Relaxed crystal structures

V2OCl2 (I4/mmm), relaxed in r2SCAN+rVV10:
{"group": "I4/mmm", "cell": {"a": 4.028, "c": 10.662}, "sites": [["O", "2a", 0, 0, 0], ["V", "4c", 0, 0.5, 0], ["Cl", "4e", 0.5, 0.5, 0.1486]]}

Cr2OCl2 (C2/m), relaxed in r2SCAN+rVV10:
{"group": "C2/m", "cell": {"a": 6.894, "b": 3.133, "c": 8.211, "beta": 100.32}, "sites": [["O", "2a", 0, 0, 0], ["Cr", "4i", 0.632, 0, 0.1362], ["Cl", "4i", 0.318, 0, 0.3134]]}
